Relaxed structures: Im-3m Na(100) on Cmcm ZrSi2(001)

8 cells of Na(100) on 5 of ZrSi2(001), with [02-1] along [310]; the film is strained by −1.0% and −1.6% in the plane and +2.2% along its normal. The learned potential PET-MAD placed the film on the substrate, for up to three pairs of terminations. DFT then relaxed up to 6 Å on each side of the interface, with the rest of the substrate held and the rest of the film rigid, and the same atoms of each slab alone.

The interface (Na48Si70Zr35), relaxed in r2SCAN+rVV10:
153
Lattice="5.523 7.4057 0 -12.8871 7.4057 0 0 0 38.4" pbc="T T F"
Si -11.042 6.881 7.319
Si -7.36 6.881 7.319
Si -3.678 6.881 7.319
Si 0.004 6.881 7.319
Si 3.686 6.881 7.319
Zr 0.001 1.543 7.561
Si -5.52 3.62 7.629
Si -1.838 3.62 7.629
Si 1.845 3.62 7.629
Zr -9.204 8.949 7.561
Zr -5.522 8.949 7.561
Zr -1.84 8.949 7.561
Zr 1.842 8.949 7.561
Si -7.361 11.025 7.629
Si -3.679 11.025 7.629
Zr -9.204 5.862 9.24
Zr -5.522 5.862 9.24
Zr -1.84 5.862 9.24
Zr 1.842 5.862 9.24
Zr -7.363 13.268 9.24
Si -3.68 3.703 9.274
Si 0.002 3.703 9.274
Si -11.045 8.134 9.316
Si -7.363 8.134 9.316
Si -3.681 8.134 9.316
Si 0.001 8.134 9.316
Si 3.683 8.134 9.316
Si -9.203 11.108 9.274
Si -5.521 11.108 9.274
Si -1.839 11.108 9.274
Si -11.046 6.602 11.132
Si -7.364 6.602 11.132
Si -3.682 6.602 11.132
Si 0.001 6.602 11.132
Si 3.683 6.602 11.132
Zr 0 1.568 11.156
Si -5.52 3.712 11.173
Si -1.838 3.712 11.173
Si 1.844 3.712 11.173
Zr -9.205 8.974 11.156
Zr -5.523 8.974 11.156
Zr -1.841 8.974 11.156
Zr 1.841 8.974 11.156
Si -7.361 11.118 11.173
Si -3.679 11.118 11.173
Si -3.682 3.704 12.968
Si 0 3.704 12.968
Zr -9.205 5.84 12.968
Zr -5.523 5.84 12.968
Zr -1.841 5.84 12.968
Zr 1.841 5.84 12.968
Si -11.046 8.176 12.968
Si -7.364 8.176 12.968
Si -3.682 8.176 12.968
Si 0 8.176 12.968
Si 3.682 8.176 12.968
Si -9.205 11.11 12.968
Si -5.523 11.11 12.968
Si -1.841 11.11 12.968
Zr -7.364 13.246 12.968
Zr 0.013 1.566 14.802
Si -5.524 3.709 14.79
Si -1.833 3.713 14.808
Si 1.838 3.717 14.82
Si -11.041 6.624 14.822
Si -7.368 6.624 14.823
Si -3.688 6.607 14.816
Si 0 6.61 14.812
Si 3.689 6.621 14.816
Zr -9.209 8.972 14.804
Zr -5.531 8.967 14.793
Zr -1.848 8.964 14.779
Zr 1.848 8.97 14.786
Si -7.379 11.12 14.806
Si -3.696 11.115 14.79
Si -3.675 3.708 16.648
Si -11.038 8.139 16.642
Si -7.376 8.172 16.616
Si -3.692 8.155 16.598
Si -0.001 8.189 16.575
Si 3.704 8.181 16.602
Si -1.86 11.11 16.613
Si 0.014 3.716 16.696
Zr -9.209 5.865 16.726
Zr -5.541 5.859 16.728
Zr -1.849 5.862 16.72
Zr 1.844 5.877 16.713
Si -9.227 11.125 16.691
Si -5.55 11.118 16.652
Zr -7.36 13.277 16.714
Si -5.562 3.527 18.238
Si -3.685 10.961 18.25
Si -1.853 3.574 18.345
Zr -1.857 8.936 18.324
Zr 1.847 8.938 18.322
Zr -5.532 8.954 18.348
Si -7.377 11.029 18.345
Zr 0.024 1.556 18.377
Si 1.845 3.65 18.428
Zr -9.212 8.967 18.387
Si 0.004 6.918 18.528
Si -11.03 6.85 18.632
Si -7.377 6.926 18.601
Si -3.697 6.894 18.582
Si 3.714 6.877 18.551
Na -7.42 4.646 20.308
Na -4.127 4.643 20.316
Na -1.339 5.45 20.487
Na 1.866 5.984 20.531
Na -5.323 11.666 20.5
Na -7.541 14.056 20.977
Na -8.646 11.021 21.087
Na -2.123 1.956 21.35
Na -3.482 8.19 21.326
Na -0.045 9.045 21.301
Na 1.053 2.952 21.605
Na -9.928 7.301 21.605
Na -6.777 8.175 21.665
Na -2.986 10.964 23.221
Na -5.01 5.224 23.321
Na -0.955 6.447 23.569
Na 2.461 6.274 24.008
Na -6.217 11.78 24.175
Na 0.099 0.595 24.395
Na -2.15 3.554 24.412
Na -9.473 9.891 24.473
Na -7.891 6.476 24.704
Na -4.074 8.095 24.849
Na -0.193 9.647 24.825
Na 0.626 3.353 26.878
Na -4.897 5.204 26.878
Na -10.42 7.056 26.878
Na -1.215 7.056 26.878
Na -6.738 8.907 26.878
Na 2.467 8.907 26.878
Na -3.056 10.758 26.878
Na -8.579 12.61 26.878
Na -0.303 0.565 29.002
Na -2.145 4.268 29.002
Na -7.668 6.119 29.002
Na 1.538 6.119 29.002
Na -3.986 7.971 29.002
Na -9.509 9.822 29.002
Na -0.303 9.822 29.002
Na -5.827 11.673 29.002
Na 0.618 3.345 31.157
Na -4.905 5.196 31.157
Na -10.428 7.048 31.157
Na -1.223 7.048 31.157
Na -6.746 8.899 31.157
Na 2.459 8.899 31.157
Na -3.064 10.75 31.157
Na -8.587 12.602 31.157

The strained slab of Im-3m Na(100) alone (Na48), relaxed in r2SCAN+rVV10:
48
Lattice="5.523 7.4057 0 -12.8871 7.4057 0 0 0 24" pbc="T T F"
Na -0.308 0.547 6.65
Na -2.148 4.257 6.637
Na -4.002 7.958 6.642
Na -0.302 9.812 6.64
Na -7.677 6.109 6.652
Na 1.536 6.112 6.66
Na -9.499 9.821 6.652
Na -5.833 11.66 6.654
Na 0.601 3.335 8.843
Na -1.235 7.048 8.841
Na -3.066 10.734 8.848
Na -4.907 5.178 8.852
Na -10.434 7.042 8.856
Na -6.753 8.891 8.86
Na 2.456 8.899 8.855
Na -8.594 12.598 8.859
Na -0.307 0.562 10.967
Na -2.145 4.274 10.968
Na -7.674 6.111 10.96
Na 1.519 6.114 10.956
Na -3.991 7.957 10.965
Na -9.525 9.819 10.961
Na -0.313 9.812 10.97
Na -5.823 11.668 10.966
Na 0.612 3.341 13.084
Na -4.911 5.192 13.084
Na -10.434 7.044 13.084
Na -1.229 7.044 13.084
Na -6.752 8.895 13.084
Na 2.453 8.895 13.084
Na -3.07 10.746 13.084
Na -8.593 12.598 13.084
Na -0.317 0.553 15.207
Na -2.158 4.256 15.207
Na -7.681 6.107 15.207
Na 1.524 6.107 15.207
Na -3.999 7.959 15.207
Na -9.522 9.81 15.207
Na -0.317 9.81 15.207
Na -5.84 11.662 15.207
Na 0.605 3.333 17.363
Na -4.919 5.184 17.363
Na -10.442 7.036 17.363
Na -1.237 7.036 17.363
Na -6.76 8.887 17.363
Na 2.446 8.887 17.363
Na -3.078 10.739 17.363
Na -8.601 12.59 17.363
